Relaxed point defects in Cd2SnGeN4 (Pmn21)

Each is one defect in a periodic cell, named by the atoms that it adds and removes. Nearby atoms may have rearranged, and its site needn't be the most stable one. Unless it was free, the lattice is the bulk crystal's, which may come from another functional.

One interstitial Sn atom (Cd16Ge8N32Sn9, charge +4), loosely relaxed in r2SCAN:
65
Lattice="6.6041 6.1812 -5.6016 6.6041 -6.1812 -5.6016 -6.6041 6.1812 -5.6016" pbc="T T T"
N 6.797 5.597 -14.938
Cd 4.966 4.073 -13.968
Cd 8.26 4.057 -13.97
Sn 3.333 7.105 -13.995
Cd 1.248 2.622 -12.101
N 3.365 6.959 -11.955
N 1.728 4.584 -11.915
N 8.367 4.218 -11.735
N 4.866 4.259 -11.749
N 1.742 10.379 -11.723
Cd 4.885 2.085 -11.216
Cd 8.262 2.057 -11.218
Sn 6.635 5.207 -11.178
Ge 3.342 5.259 -11.224
Cd 1.677 8.202 -11.191
Sn 1.718 0.577 -10.423
N 10.069 -0.871 -9.395
N 3.181 -0.77 -9.418
N 3.28 5.284 -9.379
N 6.51 -0.701 -9.174
N 6.621 5.394 -9.127
N 0.008 5.483 -9.144
N 5.081 1.919 -8.976
N 8.197 1.874 -8.971
N -1.526 1.927 -8.929
N -1.584 8.095 -8.86
N 1.543 8.111 -8.938
N 1.641 1.867 -8.819
Cd 8.288 -1.904 -8.673
Cd 4.907 4.061 -8.529
Cd 4.981 -2.105 -8.37
Ge 6.635 1.011 -8.411
Cd 8.253 4.007 -8.399
Cd -1.58 4.074 -8.439
Cd 1.645 4.098 -8.44
Sn 3.27 7.076 -8.41
Ge 0.001 7.179 -8.37
Ge -0.052 1.02 -8.272
Sn 3.512 0.913 -8.154
N 6.543 1 -6.556
N 0.038 0.863 -6.463
N -0.046 7.112 -6.524
N 3.318 6.893 -6.373
N 4.7 4.128 -6.265
N -3.353 6.78 -6.294
N 3.285 0.687 -6.173
N -1.637 4.138 -6.162
N 4.883 -1.936 -6.123
N 1.715 4.258 -6.134
Ge -3.171 4.958 -5.668
Sn 6.423 4.97 -5.726
Cd 4.905 -4.131 -5.575
Sn 6.553 -0.781 -5.585
Ge 3.268 5.199 -5.643
Sn -0.001 5.306 -5.622
Ge 3.302 -1.066 -5.529
Cd -1.613 2.022 -5.509
Cd 1.649 2.118 -5.54
Cd 4.922 2.061 -5.475
N 3.298 -0.974 -3.676
N -1.552 1.898 -3.25
N 1.54 1.934 -3.199
Ge -0.025 0.9 -2.816
Sn 3.296 0.852 -2.8
N 0.06 0.766 -0.859

One interstitial Sn atom (Cd16Ge8N32Sn9, charge +2), loosely relaxed in r2SCAN:
65
Lattice="6.6041 6.1812 -5.6016 6.6041 -6.1812 -5.6016 -6.6041 6.1812 -5.6016" pbc="T T T"
N 6.605 5.398 -14.638
Cd 4.936 4.05 -13.983
Cd 8.274 4.05 -13.984
Sn 3.308 7.105 -13.998
Cd 2.08 2.247 -11.88
N 1.796 4.385 -11.899
N 3.347 6.955 -11.944
N 4.884 4.249 -11.733
N 8.327 4.25 -11.734
N 1.72 10.489 -11.713
Ge 3.344 5.221 -11.256
Cd 1.654 8.307 -11.26
Cd 4.995 2.09 -11.182
Cd 8.219 2.09 -11.183
Sn 6.606 5.194 -11.054
Sn 0.002 11.485 -11.101
Sn 0.004 2.52 -10.207
N 3.251 -0.864 -9.353
N 9.958 -0.864 -9.352
N 3.303 5.197 -9.398
N 6.605 -0.652 -9.222
N 0.001 5.48 -9.16
N 6.605 5.446 -9.013
N -1.549 8.114 -9.012
N 1.552 8.114 -9.013
N 5.034 1.942 -8.939
N 8.178 1.941 -8.94
N -1.455 1.875 -8.772
N 1.458 1.873 -8.771
Cd 4.981 -2.005 -8.564
Cd 8.229 -2.005 -8.563
Sn 3.219 7.012 -8.528
Sn 3.3 0.923 -8.396
Ge 6.606 1.021 -8.41
Ge 0.001 7.205 -8.443
Cd -1.672 4.147 -8.308
Cd 1.674 4.147 -8.307
Cd 4.951 4.085 -8.348
Cd 8.259 4.085 -8.348
Ge 0.002 0.799 -8.092
N 6.607 0.928 -6.561
N 0.003 7.128 -6.59
N -3.151 6.829 -6.467
N 3.156 6.828 -6.467
N 6.606 -5.184 -6.389
Cd 4.53 -3.936 -6.278
N 4.812 -1.797 -6.298
N 3.263 0.774 -6.34
N 0.002 0.854 -6.284
N -1.743 4.257 -6.084
N 1.746 4.257 -6.084
N 4.887 4.308 -6.111
Ge 3.263 -0.96 -5.654
Cd 4.956 2.126 -5.658
Sn 0.001 5.328 -5.655
Sn 6.605 -0.879 -5.635
Ge -3.315 5.198 -5.594
Ge 3.318 5.198 -5.593
Cd -1.666 2.117 -5.521
Cd 1.67 2.117 -5.521
N 3.303 -0.985 -3.797
N -1.583 1.909 -3.211
N 1.586 1.909 -3.211
Sn 3.388 0.83 -2.927
Ge 0.002 0.983 -2.727

N in place of one Cd atom (Cd15Ge8N33Sn8, charge +1), loosely relaxed in r2SCAN:
64
Lattice="6.6041 6.1812 -5.6016 6.6041 -6.1812 -5.6016 -6.6041 6.1812 -5.6016" pbc="T T T"
N 6.6 5.471 -14.674
Cd 4.919 4.122 -13.964
Cd 8.244 4.088 -13.948
N 3.33 6.947 -11.955
N 1.76 4.273 -11.714
N 4.856 4.291 -11.727
N 8.353 4.266 -11.72
N 1.715 10.376 -11.716
N 1.605 0.802 -11.573
Cd 8.271 2.084 -11.224
Cd 4.861 2.162 -11.182
Ge 3.279 5.22 -11.21
Sn 0.041 5.286 -11.221
Sn 6.61 5.293 -11.201
Cd 1.652 8.201 -11.175
Sn -0.003 11.353 -11.071
N 3.291 -0.905 -9.324
N 9.899 -0.889 -9.345
N 3.342 5.321 -9.348
N 6.614 -0.704 -9.162
N -0.018 5.509 -9.166
N 6.637 5.487 -9.137
N -1.543 1.93 -8.951
N 5.022 1.928 -8.964
N 8.159 1.928 -8.966
N -1.572 8.144 -8.943
N 1.565 8.111 -8.9
N 1.552 1.959 -8.807
Cd 1.645 4.1 -8.563
Cd 4.998 -2.04 -8.383
Sn 3.263 0.936 -8.416
Sn 9.909 0.927 -8.405
Ge 0.019 1.035 -8.364
Ge 6.598 1.006 -8.416
Cd -1.611 4.102 -8.44
Cd 4.965 4.107 -8.426
Cd 8.251 4.075 -8.409
Sn 3.33 7.103 -8.381
Ge -0.018 7.193 -8.394
Cd 8.256 -2.061 -8.317
N 6.585 0.933 -6.561
N -0.038 0.933 -6.499
N -3.798 6.876 -6.493
N -0.122 7.153 -6.525
N 3.319 0.714 -6.353
N 3.421 6.973 -6.325
N -1.765 4.337 -6.177
N 4.868 4.315 -6.161
N 1.752 4.389 -6.237
N 4.893 -1.92 -6.139
Cd 1.673 2.197 -5.81
Cd 5.074 -4.059 -5.579
Ge 3.323 -0.995 -5.613
Cd -1.669 2.131 -5.584
Cd 4.94 2.107 -5.648
Ge 3.299 5.248 -5.594
Sn 0.01 5.326 -5.601
Ge -3.34 5.067 -5.532
N 3.3 -0.919 -3.747
N 1.581 2.027 -3.537
N -1.506 1.952 -3.263
Sn 3.263 0.967 -3.013
Ge 0.103 1.06 -2.969
N 0.447 0.928 -1.002

N in place of one Cd atom (Cd15Ge8N33Sn8, charge +3), loosely relaxed in r2SCAN:
64
Lattice="6.6041 6.1812 -5.6016 6.6041 -6.1812 -5.6016 -6.6041 6.1812 -5.6016" pbc="T T T"
N 6.567 5.354 -14.737
Cd 4.865 4.07 -13.963
Cd 8.217 4.037 -13.907
N 3.371 6.972 -11.951
N 1.713 10.397 -11.763
N 2.879 0.818 -11.733
N 1.768 4.287 -11.694
N 8.346 4.294 -11.689
N 4.887 4.353 -11.738
N 1.644 1.168 -11.154
Cd 8.268 2.096 -11.225
Cd 4.88 2.206 -11.223
Ge 3.29 5.237 -11.216
Sn 0.044 5.297 -11.213
Sn 6.629 5.36 -11.221
Cd 1.664 8.216 -11.179
Sn -0.032 11.304 -11.163
N 1.599 1.477 -9.873
N 9.893 -0.892 -9.357
N 3.359 5.314 -9.352
N 3.292 -1.041 -9.301
N -0.033 5.488 -9.156
N 6.601 -0.698 -9.146
N 6.643 5.527 -9.129
N -1.591 1.931 -9.009
N 5.057 1.934 -9.002
N 8.155 1.941 -8.969
N -1.602 8.103 -8.902
N 1.558 8.088 -8.916
Sn 3.412 0.814 -8.51
Ge -0.17 0.879 -8.51
Cd -1.649 4.109 -8.457
Cd 4.987 4.101 -8.459
Cd 8.257 4.087 -8.453
Sn 9.866 0.921 -8.405
Ge 6.62 1.014 -8.399
Cd 1.663 4.282 -8.439
Sn 3.337 7.111 -8.391
Ge -0.02 7.182 -8.378
Cd 5.04 -2.084 -8.344
Cd 8.246 -2.039 -8.298
N 0.076 0.994 -6.687
N 3.274 0.757 -6.457
N 6.581 0.949 -6.546
N -0.099 7.15 -6.517
N 7.054 -5.196 -6.259
N 3.391 6.957 -6.34
N 1.727 4.34 -6.212
N 4.831 4.278 -6.197
N -1.778 4.352 -6.195
N 4.868 -1.867 -6.116
Cd 1.712 2.184 -5.688
Cd 5.022 -4.024 -5.636
Ge 3.302 -0.947 -5.61
Cd -1.612 2.148 -5.624
Cd 4.919 2.084 -5.612
Ge 3.299 5.24 -5.604
Sn -0.022 5.335 -5.583
Ge -3.36 5.051 -5.528
N 3.288 -0.843 -3.733
N 1.589 2.012 -3.402
N -1.477 1.936 -3.242
Ge 0.112 1.054 -2.851
Sn 3.247 0.958 -2.8

N in place of one Cd atom (Cd15Ge8N33Sn8, charge -1), loosely relaxed in r2SCAN:
64
Lattice="6.6041 6.1812 -5.6016 6.6041 -6.1812 -5.6016 -6.6041 6.1812 -5.6016" pbc="T T T"
N 6.598 5.466 -14.731
Cd 4.935 4.11 -13.993
Cd 8.227 4.087 -13.998
N 3.33 6.957 -11.959
N 8.333 4.241 -11.743
N 4.822 4.252 -11.74
N 1.733 4.353 -11.748
N 1.699 10.382 -11.727
N 1.673 1.263 -11.54
Cd 4.705 2.086 -11.248
Cd 8.258 2.067 -11.231
Ge 3.267 5.225 -11.223
Sn 6.577 5.244 -11.196
Cd 1.645 8.222 -11.186
Sn -0.02 11.42 -11.172
N 3.285 -0.916 -9.355
N 3.329 5.314 -9.356
N 9.885 -0.899 -9.339
N 6.604 -0.715 -9.154
N -0.039 5.496 -9.173
N 6.612 5.45 -9.14
N -1.545 1.916 -8.966
N 5.006 1.913 -8.995
N 8.147 1.919 -8.967
N -1.573 8.123 -8.948
N 1.56 8.092 -8.903
N 1.545 1.97 -8.618
Cd 1.629 4.112 -8.55
Cd 4.971 -2.066 -8.404
Sn 3.255 0.911 -8.424
Sn 9.904 0.922 -8.412
Ge 0.004 1.001 -8.359
Ge 6.576 1.002 -8.425
Cd -1.628 4.081 -8.426
Cd 4.94 4.078 -8.419
Cd 8.236 4.07 -8.39
Sn 3.329 7.095 -8.377
Ge -0.026 7.181 -8.389
Cd 8.245 -2.106 -8.334
N 6.563 0.948 -6.566
N -0.084 0.872 -6.494
N -0.125 7.143 -6.518
N 3.321 0.67 -6.361
N -3.721 6.924 -6.439
N 3.416 6.955 -6.315
N -1.768 4.311 -6.164
N 4.815 4.269 -6.154
N 1.725 4.354 -6.213
N 4.881 -1.95 -6.145
Cd 1.648 2.133 -5.811
Cd 5.173 -4.106 -5.621
Ge 3.308 -1.03 -5.618
Sn 6.614 -0.886 -5.631
Cd -1.663 2.127 -5.565
Cd 4.904 2.095 -5.63
Ge -3.368 5.137 -5.598
Ge 3.279 5.219 -5.597
Sn -0.013 5.305 -5.602
N 3.289 -0.945 -3.755
N 1.579 1.974 -3.516
N -1.503 1.921 -3.255
Sn 3.263 0.923 -2.939
Ge 0.107 1.006 -2.887
N 0.462 0.918 -0.95

N in place of one Cd atom (Cd15Ge8N33Sn8, charge +2, atomic moments summing to 0.7 μB), loosely relaxed in r2SCAN:
64
Lattice="6.6041 6.1812 -5.6016 6.6041 -6.1812 -5.6016 -6.6041 6.1812 -5.6016" pbc="T T T"
N 6.565 5.331 -14.743
Cd 4.875 4.074 -13.969
Cd 8.221 4.036 -13.919
N 3.38 6.975 -11.954
N 1.718 10.386 -11.766
N 2.888 0.821 -11.7
N 1.767 4.314 -11.709
N 4.891 4.349 -11.733
N 8.343 4.293 -11.685
Cd 8.265 2.093 -11.224
Cd 4.858 2.194 -11.219
Ge 3.295 5.242 -11.218
Sn 0.038 5.298 -11.218
Sn 6.629 5.37 -11.221
Cd 1.668 8.218 -11.19
Sn -0.023 11.319 -11.17
N 1.636 1.234 -11.135
N 1.58 1.569 -9.782
N 9.889 -0.892 -9.366
N 3.359 5.313 -9.352
N 3.295 -1.041 -9.298
N 6.607 -0.7 -9.157
N -0.029 5.481 -9.158
N 6.644 5.534 -9.12
N -1.567 1.923 -9.007
N 5.039 1.925 -8.992
N 8.158 1.933 -8.965
N -1.602 8.099 -8.904
N 1.557 8.081 -8.919
Ge -0.09 0.888 -8.561
Sn 3.35 0.831 -8.531
Cd -1.647 4.1 -8.451
Cd 4.99 4.096 -8.455
Cd 1.661 4.199 -8.509
Cd 5.03 -2.08 -8.355
Sn 9.89 0.921 -8.412
Ge 6.606 1.011 -8.405
Cd 8.257 4.085 -8.448
Sn 3.339 7.109 -8.396
Ge -0.021 7.174 -8.381
Cd 8.25 -2.039 -8.306
N 0.08 0.986 -6.705
N 3.268 0.753 -6.463
N 6.575 0.952 -6.547
N -0.102 7.149 -6.517
N 3.392 6.953 -6.344
N 7.024 -5.211 -6.242
N -1.779 4.345 -6.183
N 1.726 4.329 -6.243
N 4.828 4.268 -6.192
N 4.863 -1.866 -6.116
Cd 1.7 2.174 -5.673
Cd 5.034 -4.029 -5.636
Ge 3.299 -0.94 -5.605
Cd -1.594 2.142 -5.626
Cd 4.903 2.082 -5.613
Ge 3.294 5.229 -5.617
Sn -0.016 5.325 -5.597
Ge -3.369 5.078 -5.531
N 3.291 -0.835 -3.721
N 1.594 2.01 -3.386
N -1.474 1.934 -3.245
Sn 3.248 0.963 -2.761
Ge 0.119 1.058 -2.802

N in place of one Ge atom (Cd16Ge7N33Sn8, charge -3), loosely relaxed in r2SCAN:
64
Lattice="6.6041 6.1812 -5.6016 6.6041 -6.1812 -5.6016 -6.6041 6.1812 -5.6016" pbc="T T T"
N 6.577 5.384 -14.748
Cd 5.036 4.067 -13.952
Cd 8.188 4.152 -13.977
Sn 3.4 7.015 -13.939
N 3.294 6.835 -11.903
N 1.715 4.231 -11.761
N 1.754 10.399 -11.772
N 4.852 4.232 -11.692
N 8.328 4.212 -11.711
Cd 8.241 2.073 -11.164
Ge 3.283 5.115 -11.153
Sn 0.012 5.239 -11.159
Sn 6.59 5.451 -11.24
Cd 1.685 8.261 -11.151
Cd 1.563 2.005 -11.106
Cd 4.844 2.084 -11.124
Sn -0.026 11.376 -11.13
N 9.929 -0.953 -9.317
N 3.335 -0.946 -9.339
N 2.533 2.425 -9.277
N 3.276 5.322 -9.318
N 6.668 -0.803 -9.1
N -0.023 5.446 -9.106
N 6.547 5.362 -9.104
N -1.638 2.069 -8.976
N 5.275 1.817 -8.914
N 8.282 1.841 -8.9
N -1.586 8.057 -8.948
N 1.545 8.101 -8.887
Cd 4.857 3.969 -8.474
Cd 8.291 -2.186 -8.4
Cd 4.978 -2.115 -8.385
Sn 3.439 0.898 -8.439
N -0.346 2.014 -8.424
Cd 8.179 4.025 -8.421
Sn 3.286 7.083 -8.363
Ge -0.018 7.166 -8.363
Ge 6.747 0.909 -8.345
Cd 1.608 4.079 -8.336
Cd -1.762 4.246 -8.334
N -0.206 1.915 -7.18
N 6.646 0.876 -6.473
N -0.033 7.079 -6.5
N 3.306 0.672 -6.376
N -3.325 6.86 -6.394
N 3.295 6.879 -6.312
N 4.815 4.219 -6.198
N 4.867 -1.939 -6.125
N 1.727 4.237 -6.075
N -1.751 4.255 -6.097
Cd 1.591 1.974 -5.757
Cd 4.963 -4.128 -5.614
Ge 3.272 -1.04 -5.62
Cd 4.936 2.071 -5.62
Ge -3.326 5.176 -5.598
Ge 3.302 5.152 -5.576
Sn -0.005 5.263 -5.554
Cd -1.724 2.038 -5.547
N 3.217 -0.912 -3.77
N 1.503 1.853 -3.43
N -1.549 1.891 -3.308
Ge -0.014 0.889 -2.785
Sn 3.258 0.892 -2.822
N -0.006 0.838 -0.924

N in place of one Ge atom (Cd16Ge7N33Sn8, charge -2, atomic moments summing to 0.7 μB), loosely relaxed in r2SCAN:
64
Lattice="6.6041 6.1812 -5.6016 6.6041 -6.1812 -5.6016 -6.6041 6.1812 -5.6016" pbc="T T T"
N 6.603 5.366 -14.733
Cd 5.036 4.078 -13.962
Cd 8.205 4.119 -13.979
Sn 3.349 7.028 -13.948
N 3.297 6.858 -11.909
N 1.738 4.255 -11.767
N 1.765 10.408 -11.784
N 4.864 4.23 -11.7
N 8.349 4.207 -11.718
Sn 6.61 5.431 -11.262
Cd 1.637 2.047 -11.227
Cd 4.928 2.075 -11.192
Cd 8.268 2.072 -11.18
Ge 3.31 5.133 -11.171
Sn 0.02 5.256 -11.181
Cd 1.65 8.273 -11.168
Sn 0 11.388 -11.114
N 3.339 -0.955 -9.353
N 9.926 -0.94 -9.316
N 3.318 5.287 -9.324
N 6.632 -0.768 -9.117
N 2.018 2.194 -9.128
N 0.006 5.446 -9.129
N 6.583 5.387 -9.133
N 5.147 1.854 -8.94
N 8.226 1.859 -8.913
N -1.567 2.014 -8.94
N -1.572 8.063 -8.948
N 1.569 8.077 -8.911
Cd 8.272 -2.153 -8.415
Cd 4.974 -2.113 -8.372
Sn 3.355 0.877 -8.447
Ge 6.665 0.948 -8.374
Cd 4.945 4.019 -8.438
Cd 8.208 4.042 -8.427
Cd -1.721 4.245 -8.36
Sn 3.297 7.063 -8.356
Ge -0.002 7.163 -8.385
N -0.373 1.936 -8.278
Cd 1.66 4.132 -8.33
N -0.229 1.835 -7.069
N 6.608 0.895 -6.505
N 0.006 7.065 -6.523
N 3.285 0.673 -6.383
N -3.291 6.872 -6.392
N 3.324 6.884 -6.303
N 4.836 4.23 -6.181
N 4.881 -1.945 -6.115
N 1.741 4.235 -6.074
N -1.745 4.256 -6.127
Cd 1.616 1.993 -5.715
Cd 5.013 -4.134 -5.607
Ge 3.284 -1.041 -5.619
Cd 4.915 2.082 -5.611
Ge -3.316 5.177 -5.61
Ge 3.318 5.157 -5.573
Sn 0.001 5.259 -5.567
Cd -1.79 2.087 -5.491
N 3.244 -0.908 -3.77
N 1.516 1.873 -3.409
N -1.549 1.889 -3.289
Ge -0.002 0.899 -2.787
Sn 3.277 0.899 -2.828
N 0.017 0.833 -0.932

N in place of one Sn atom (Cd16Ge8N33Sn7, charge +1), loosely relaxed in r2SCAN:
64
Lattice="6.6041 6.1812 -5.6016 6.6041 -6.1812 -5.6016 -6.6041 6.1812 -5.6016" pbc="T T T"
N 6.594 5.45 -14.74
Cd 4.95 4.075 -14.012
Cd 8.264 4.123 -13.96
Sn 3.351 7.041 -14.015
N 3.275 0.812 -11.924
N 3.344 6.956 -11.949
N 1.722 10.489 -11.798
N 4.72 4.233 -11.728
N 8.202 4.236 -11.696
N 1.443 4.675 -11.602
Cd 4.998 2.051 -11.171
Cd 8.255 2.058 -11.216
Cd 1.549 2.171 -11.2
Sn 6.505 5.286 -11.199
Cd 1.782 8.372 -11.221
Ge 3.282 5.298 -11.132
N 0.572 5.656 -11.094
N 0.283 5.61 -9.778
N 3.301 -0.919 -9.395
N 9.845 -0.976 -9.32
N 3.323 5.277 -9.289
N 6.569 -0.796 -9.218
N 6.585 5.462 -9.149
N -1.535 1.895 -8.951
N 1.573 1.924 -8.96
N -1.564 8.099 -9.003
N 1.625 8.141 -8.985
N 8.169 1.851 -8.862
N 5.139 1.842 -8.789
Cd -1.652 4.07 -8.598
Ge 0.038 7.256 -8.566
Cd 1.605 4.103 -8.492
Cd 8.229 4.081 -8.459
Ge 6.678 0.827 -8.373
Sn 3.307 0.865 -8.408
Ge 0.016 0.982 -8.393
Cd 4.985 4.061 -8.367
Sn -3.303 7.1 -8.386
Cd 4.931 -2.093 -8.308
Cd 8.146 -2.081 -8.307
Sn 3.337 7.102 -8.35
N 0.007 7.019 -6.707
N -0.013 0.919 -6.534
N 3.276 0.684 -6.364
N 6.775 0.515 -6.27
N -1.768 4.31 -6.292
N 3.277 6.839 -6.312
N 4.663 -2.032 -6.175
N 1.722 4.214 -6.218
N 4.865 4.183 -6.104
Cd 4.972 1.943 -5.651
Sn -0.008 5.241 -5.676
Cd 4.908 -4.068 -5.62
Ge 3.258 -1.059 -5.627
Cd 1.674 2.067 -5.586
Cd -1.62 2.177 -5.615
Ge 3.279 5.117 -5.595
Ge -3.316 5.234 -5.644
Sn 6.576 5.28 -5.592
N 3.309 -0.888 -3.739
N -1.553 1.918 -3.371
N 1.557 1.95 -3.294
Ge -0.013 0.992 -2.794
N -0.029 0.912 -0.936

N in place of one Sn atom (Cd16Ge8N33Sn7, charge -1), loosely relaxed in r2SCAN:
64
Lattice="6.6041 6.1812 -5.6016 6.6041 -6.1812 -5.6016 -6.6041 6.1812 -5.6016" pbc="T T T"
N 6.606 5.447 -14.742
Sn 3.31 7.04 -14
Cd 4.926 4.142 -13.937
Cd 8.286 4.143 -13.935
N 3.32 6.872 -11.951
N 1.956 4.12 -11.797
N 1.747 10.437 -11.762
N 4.944 4.251 -11.677
N 8.262 4.253 -11.676
Cd 1.651 2.105 -11.212
Cd 4.969 2.076 -11.183
Cd 8.248 2.078 -11.185
Ge 3.311 5.128 -11.212
Sn 6.603 5.32 -11.155
Cd 1.749 8.286 -11.197
Sn 0.003 11.448 -11.195
N -0.001 5.775 -11.075
N 0.001 5.786 -9.755
N 3.331 -0.931 -9.384
N 9.878 -0.933 -9.383
N 3.277 5.281 -9.326
N 6.607 -0.788 -9.187
N 6.605 5.441 -9.103
N -1.556 1.901 -8.93
N 1.558 1.902 -8.933
N -1.615 8.182 -8.946
N 1.62 8.183 -8.945
N 5.096 1.85 -8.819
N 8.116 1.85 -8.818
Cd -1.544 4.118 -8.624
Cd 1.546 4.119 -8.629
Ge 0.003 7.334 -8.527
Sn 3.297 0.861 -8.399
Ge 0.002 0.979 -8.389
Cd 4.948 4.072 -8.421
Cd 8.262 4.071 -8.422
Sn -3.319 7.098 -8.385
Sn 3.325 7.1 -8.383
Cd 4.987 -2.109 -8.317
Cd 8.226 -2.11 -8.309
Ge 6.606 0.834 -8.287
N 0.004 7.051 -6.672
N 0.002 0.931 -6.532
N 3.29 0.69 -6.35
N -1.726 4.263 -6.274
N 1.731 4.262 -6.276
N -3.269 6.898 -6.341
N 3.277 6.897 -6.338
N 4.63 -2.075 -6.209
N 6.607 0.73 -6.202
N 4.863 4.255 -6.159
Sn 0.003 5.26 -5.654
Cd 4.963 -4.078 -5.605
Ge 3.293 -1.055 -5.613
Cd -1.664 2.115 -5.632
Cd 1.669 2.114 -5.632
Cd 4.86 2.103 -5.596
Ge -3.281 5.18 -5.639
Ge 3.285 5.177 -5.64
N 3.331 -0.903 -3.726
N -1.542 1.898 -3.375
N 1.549 1.899 -3.375
Ge 0.003 0.98 -2.79
N 0.004 0.892 -0.931

N in place of one Sn atom (Cd16Ge8N33Sn7, charge +2, atomic moments summing to 0.7 μB), loosely relaxed in r2SCAN:
64
Lattice="6.6041 6.1812 -5.6016 6.6041 -6.1812 -5.6016 -6.6041 6.1812 -5.6016" pbc="T T T"
N 6.591 5.458 -14.741
Cd 4.951 4.076 -14.013
Cd 8.237 4.115 -13.981
Sn 3.35 7.042 -14.011
N 3.286 0.798 -11.92
N 3.342 6.953 -11.949
N 1.732 10.486 -11.795
N 4.727 4.23 -11.729
N 8.209 4.231 -11.7
N 1.436 4.667 -11.613
Cd 8.221 2.042 -11.201
Cd 4.997 2.05 -11.166
Cd 1.576 2.158 -11.196
Sn 6.495 5.291 -11.201
Cd 1.781 8.367 -11.225
Ge 3.28 5.293 -11.136
N 0.556 5.643 -11.107
N 0.258 5.594 -9.791
N 3.295 -0.92 -9.373
N 9.859 -0.966 -9.325
N 3.322 5.276 -9.295
N 6.599 -0.789 -9.215
N 6.598 5.466 -9.155
N 1.577 1.93 -8.956
N -1.562 8.101 -9.008
N 1.62 8.134 -8.992
N -1.531 1.906 -8.946
N 8.175 1.86 -8.861
N 5.145 1.844 -8.784
Ge 0.033 7.25 -8.571
Cd -1.659 4.053 -8.503
Cd 1.606 4.107 -8.496
Cd 4.97 -2.078 -8.411
Ge 6.687 0.837 -8.365
Sn 3.311 0.881 -8.413
Ge 0.024 0.985 -8.393
Cd 4.99 4.066 -8.375
Cd 8.231 4.083 -8.45
Sn -3.291 7.107 -8.378
Sn 3.327 7.096 -8.356
Cd 8.18 -2.087 -8.315
N -0.001 7.016 -6.712
N -0.001 0.919 -6.534
N 3.291 0.703 -6.362
N 4.478 -2.119 -6.269
N 6.754 0.504 -6.283
N 3.276 6.866 -6.312
N 1.738 4.231 -6.224
N -1.759 4.301 -6.243
N 4.872 4.204 -6.116
Sn 0.009 5.246 -5.674
Cd 4.927 -4.134 -5.589
Ge 3.166 -0.988 -5.592
Cd 4.983 1.98 -5.649
Cd 1.671 2.092 -5.587
Cd -1.618 2.158 -5.6
Ge 3.291 5.134 -5.597
Ge -3.314 5.229 -5.628
Sn 6.589 5.279 -5.592
N 3.349 -0.896 -3.734
N -1.553 1.922 -3.345
N 1.568 1.944 -3.3
Ge -0.001 0.993 -2.792
N -0.01 0.916 -0.933

Cd in place of one N atom (Cd17Ge8N31Sn8, charge +1), loosely relaxed in r2SCAN:
64
Lattice="6.6041 6.1812 -5.6016 6.6041 -6.1812 -5.6016 -6.6041 6.1812 -5.6016" pbc="T T T"
N 6.602 5.473 -14.784
Cd 4.954 4.164 -14.005
Cd 8.249 4.163 -13.979
N 1.905 4.181 -11.975
N 3.276 6.931 -11.977
N 6.622 1.157 -11.913
N 4.894 4.327 -11.754
N 1.749 10.45 -11.769
N 8.364 4.328 -11.715
Ge 3.312 5.209 -11.261
Cd 1.655 2.1 -11.21
Sn 6.623 5.321 -11.217
Cd 1.611 8.263 -11.188
Cd 4.84 2.198 -11.147
Cd 8.4 2.19 -11.144
N 9.879 -0.968 -9.425
N 3.216 5.298 -9.392
N 3.256 -0.835 -9.344
N 6.61 -0.682 -9.173
N 6.601 5.459 -9.161
Cd -0.722 5.292 -9.133
N -1.637 1.799 -9.02
N 1.539 1.926 -8.96
N 5.016 1.966 -8.918
N 8.174 1.957 -8.92
N -1.569 8.195 -8.897
N 1.558 8.185 -8.902
Cd 8.231 -2.173 -8.595
Cd 4.919 -2.098 -8.607
Cd 1.668 4.061 -8.451
Sn 9.819 0.782 -8.433
Sn 3.296 0.943 -8.369
Ge -0.019 0.988 -8.431
Ge 6.585 1.044 -8.436
Cd 4.928 4.138 -8.439
Cd 8.205 4.146 -8.44
Sn -3.3 7.128 -8.401
Sn 3.272 7.105 -8.408
Ge 0.015 7.401 -8.159
Cd -2.227 3.547 -7.952
N -0.003 0.948 -6.575
N 6.616 0.866 -6.59
N 4.775 -1.966 -6.386
N -3.296 6.933 -6.367
N 3.304 6.91 -6.377
N 3.322 0.77 -6.318
N 1.697 4.322 -6.215
N 4.857 4.252 -6.184
Sn 6.68 -1.099 -5.968
N -1.752 4.307 -6.005
Cd 4.944 -4.052 -5.652
Ge 3.352 -0.974 -5.664
Cd 1.654 2.14 -5.665
Ge 3.302 5.196 -5.67
Cd 5.006 2.088 -5.585
Ge -3.351 5.259 -5.576
Sn 6.587 5.281 -5.626
Sn 0.005 5.405 -5.626
Cd -1.652 2.017 -5.54
N 3.531 -0.913 -3.748
N 1.546 1.85 -3.419
N -1.568 1.887 -3.346
Ge -0.007 0.982 -2.799
N 0.006 0.921 -0.948
